Computed properties of K2YO6Cl (Fm-3m)

K2YO6Cl was modelled from K2YO6I (Fm-3m; itself a constructed crystal) by replacing I by Cl.

How was it computed?
r2SCAN: meta-GGA DFT (our DFT code), gave the structure
HSE06: hybrid DFT (Quantum ESPRESSO), at the r2SCAN geometry
PBEsol: plane-wave DFT (VASP), relaxed for itself

Computing times, on virtual CPUs of a shared AMD EPYC server
Method | k-points | One run
r2SCAN (our DFT code) | 5×5×5 | 15 s on 1 CPU
PBEsol (VASP) | 5×5×5 | not given
r2SCAN+D3(BJ)-ATM (our DFT code) | 5×5×5 | 8 s on 1 CPU
SCAN+rVV10 (VASP) | 5×5×5 | not given
HSE06 (Quantum ESPRESSO) | 3×3×3 | not given
DD-r2SCANH+SOC (our DFT code) | 3×3×3 | 99 s on 2 CPUs
One run is the wall time to compute the 10-atom cell from scratch, at fixed geometry with those k-points, plus any analysis of its bands, orbitals and charges, which differs between methods. One run of DD-r2SCANH+SOC (our DFT code) leaves out the run for its permittivity.

The HSE06 k-mesh misses a band edge, which was reached by a step of 0.40 eV along the r2SCAN bands.

What does the calculation predict?
Property | Method and value
Band gap (eV) | r2SCAN gives 1.40, HSE06 gives 2.56, PBEsol gives 0.73
Formation energy (eV/atom) | r2SCAN gives −1.190, PBEsol gives −1.191
Volume per atom (Å³) | r2SCAN gives 12.03, PBEsol gives 11.91
Mean static permittivity | r2SCAN gives 22.6
Bulk modulus (GPa) | PBEsol gives 128

In r2SCAN the gap is nearly direct; the valence edge is mainly O p; the conduction edge is mainly O p and Cl s. In our DFT code, PBEsol gives a band gap of 0.84 eV (while in VASP it gives 0.73 eV). The hybrid DD-r2SCANH+SOC in our DFT code disagrees on the band gap, giving 3.98 eV. The machine-learned potential MACE-MPA-0 disagrees on the volume per atom, giving 13.14 Å³.

What is known of its stability?
At 0 K, r2SCAN finds no imaginary vibration at the zone centre, though the machine-learned potential MACE-MPA-0 finds it unstable, with imaginary vibration at the zone centre (down to 244i cm⁻¹).

Where are the atoms?
The crystal is cubic, Fm-3m (No. 225), with a = 7.837 Å. Its sites are O 24e (0, 0, 0.285); K 8c (1/4, 1/4, 1/4); Y 4a (0, 0, 0); Cl 4b (0, 0, 1/2).